Relaxed structures: Fm-3m Ag(111) on Fm-3m Ca(111)

13 cells of Ag(111) on 7 of Ca(111), with [4-1-3] along [2-31]; the film is strained by −0.2% and −0.2% in the plane and +0.3% along its normal. The learned potential PET-MAD placed the film on the substrate, for up to three pairs of terminations. DFT then relaxed up to 6 Å on each side of the interface, with the rest of the substrate held and the rest of the film rigid, and the same atoms of each slab alone.

The interface (Ag65Ca28), relaxed in r2SCAN+rVV10:
93
Lattice="-1.964 10.2052 0 -7.8559 -6.8034 0 0 0 35.84" pbc="T T F"
Ca -7.857 -6.792 7.119
Ca -5.893 -3.39 7.119
Ca -7.857 0.012 7.119
Ca -3.929 0.012 7.119
Ca -5.893 3.413 7.119
Ca -1.965 3.413 7.119
Ca -3.929 6.815 7.119
Ca -7.854 -2.265 10.261
Ca -3.926 -2.265 10.261
Ca -5.89 1.136 10.261
Ca -1.962 1.136 10.261
Ca -7.854 4.538 10.261
Ca -3.926 4.538 10.261
Ca -1.962 7.94 10.261
Ca -5.89 5.679 13.435
Ca -7.852 -4.543 13.458
Ca -5.893 -1.128 13.457
Ca -1.959 -1.138 13.46
Ca -7.848 2.267 13.474
Ca -3.925 2.273 13.455
Ca -1.955 5.665 13.484
Ca -5.893 -3.47 16.621
Ca -3.945 -0.037 16.626
Ca -5.909 3.389 16.637
Ca -7.843 -0.045 16.697
Ca -0.061 -0.027 16.667
Ca -1.974 3.305 16.662
Ca -4 6.728 16.66
Ag -4.037 -2.898 19.118
Ag -2.317 -0.574 19.142
Ag -0.706 1.796 19.146
Ag -3.615 2.049 19.081
Ag -7.644 4.876 19.113
Ag -6.995 -2.648 19.237
Ag -5.318 -0.36 19.232
Ag -4.763 4.709 19.15
Ag -6.463 2.22 19.27
Ag -1.954 4.476 19.325
Ag -9.26 2.529 19.358
Ag -3.082 7.074 19.377
Ag -8.137 -0.066 19.513
Ag -7.053 -4.336 21.6
Ag -2.56 -2.19 21.632
Ag -5.403 -1.974 21.623
Ag -0.872 0.149 21.624
Ag -3.732 0.402 21.578
Ag -2.084 2.735 21.602
Ag -4.924 3.028 21.595
Ag -6.153 5.642 21.576
Ag -8.272 -1.741 21.723
Ag -6.569 0.663 21.71
Ag -7.78 3.296 21.654
Ag -3.306 5.376 21.673
Ag -1.631 7.746 21.747
Ag -7.21 -5.969 24.003
Ag -5.549 -3.614 24.003
Ag -8.419 -3.352 24.003
Ag -3.887 -1.259 24.003
Ag -6.757 -0.997 24.003
Ag -2.225 1.097 24.003
Ag -5.095 1.358 24.003
Ag -7.966 1.62 24.003
Ag -3.434 3.713 24.003
Ag -6.304 3.975 24.003
Ag -1.772 6.068 24.003
Ag -4.642 6.33 24.003
Ag -2.98 8.685 24.003
Ag -4.034 -2.917 26.357
Ag -6.904 -2.655 26.357
Ag -2.372 -0.562 26.357
Ag -5.243 -0.3 26.357
Ag -8.113 -0.038 26.357
Ag -0.71 1.793 26.357
Ag -3.581 2.055 26.357
Ag -6.451 2.317 26.357
Ag -9.322 2.579 26.357
Ag -1.919 4.41 26.357
Ag -4.79 4.672 26.357
Ag -7.66 4.934 26.357
Ag -3.128 7.027 26.357
Ag -7.058 -4.311 28.721
Ag -5.396 -1.956 28.721
Ag -8.267 -1.694 28.721
Ag -0.864 0.138 28.721
Ag -3.734 0.399 28.721
Ag -6.605 0.661 28.721
Ag -2.073 2.754 28.721
Ag -4.943 3.016 28.721
Ag -7.813 3.278 28.721
Ag -3.281 5.371 28.721
Ag -6.152 5.633 28.721
Ag -1.619 7.726 28.721
Ag -4.49 7.988 28.721

The strained slab of Fm-3m Ag(111) alone (Ag65), relaxed in r2SCAN+rVV10:
65
Lattice="-1.964 10.2052 0 -7.8559 -6.8034 0 0 0 23.04" pbc="T T F"
Ag -4.036 -2.915 6.803
Ag -6.906 -2.655 6.802
Ag -2.375 -0.56 6.802
Ag -5.244 -0.299 6.802
Ag -8.116 -0.037 6.805
Ag -0.712 1.795 6.803
Ag -3.583 2.057 6.803
Ag -6.453 2.319 6.802
Ag -9.324 2.58 6.803
Ag -1.922 4.411 6.802
Ag -4.792 4.673 6.803
Ag -7.662 4.935 6.803
Ag -3.131 7.029 6.803
Ag -7.058 -4.312 9.169
Ag -5.397 -1.955 9.168
Ag -8.266 -1.695 9.169
Ag -0.864 0.137 9.169
Ag -3.734 0.399 9.169
Ag -6.604 0.661 9.169
Ag -2.072 2.754 9.169
Ag -4.942 3.017 9.169
Ag -7.812 3.277 9.168
Ag -3.28 5.372 9.168
Ag -6.151 5.633 9.17
Ag -1.619 7.726 9.169
Ag -4.49 7.988 9.169
Ag -7.21 -5.969 11.519
Ag -5.549 -3.614 11.519
Ag -8.419 -3.352 11.519
Ag -3.887 -1.259 11.519
Ag -6.757 -0.997 11.519
Ag -2.225 1.097 11.519
Ag -5.095 1.358 11.519
Ag -7.966 1.62 11.519
Ag -3.434 3.713 11.519
Ag -6.304 3.975 11.519
Ag -1.772 6.068 11.519
Ag -4.642 6.33 11.519
Ag -2.98 8.685 11.519
Ag -4.034 -2.917 13.874
Ag -6.904 -2.655 13.874
Ag -2.372 -0.562 13.874
Ag -5.243 -0.3 13.874
Ag -8.113 -0.038 13.874
Ag -0.71 1.793 13.874
Ag -3.581 2.055 13.874
Ag -6.451 2.317 13.874
Ag -9.322 2.579 13.874
Ag -1.919 4.41 13.874
Ag -4.79 4.672 13.874
Ag -7.66 4.934 13.874
Ag -3.128 7.027 13.874
Ag -7.058 -4.311 16.238
Ag -5.396 -1.956 16.238
Ag -8.267 -1.694 16.238
Ag -0.864 0.138 16.238
Ag -3.734 0.399 16.238
Ag -6.605 0.661 16.238
Ag -2.073 2.754 16.238
Ag -4.943 3.016 16.238
Ag -7.813 3.278 16.238
Ag -3.281 5.371 16.238
Ag -6.152 5.633 16.238
Ag -1.619 7.726 16.238
Ag -4.49 7.988 16.238
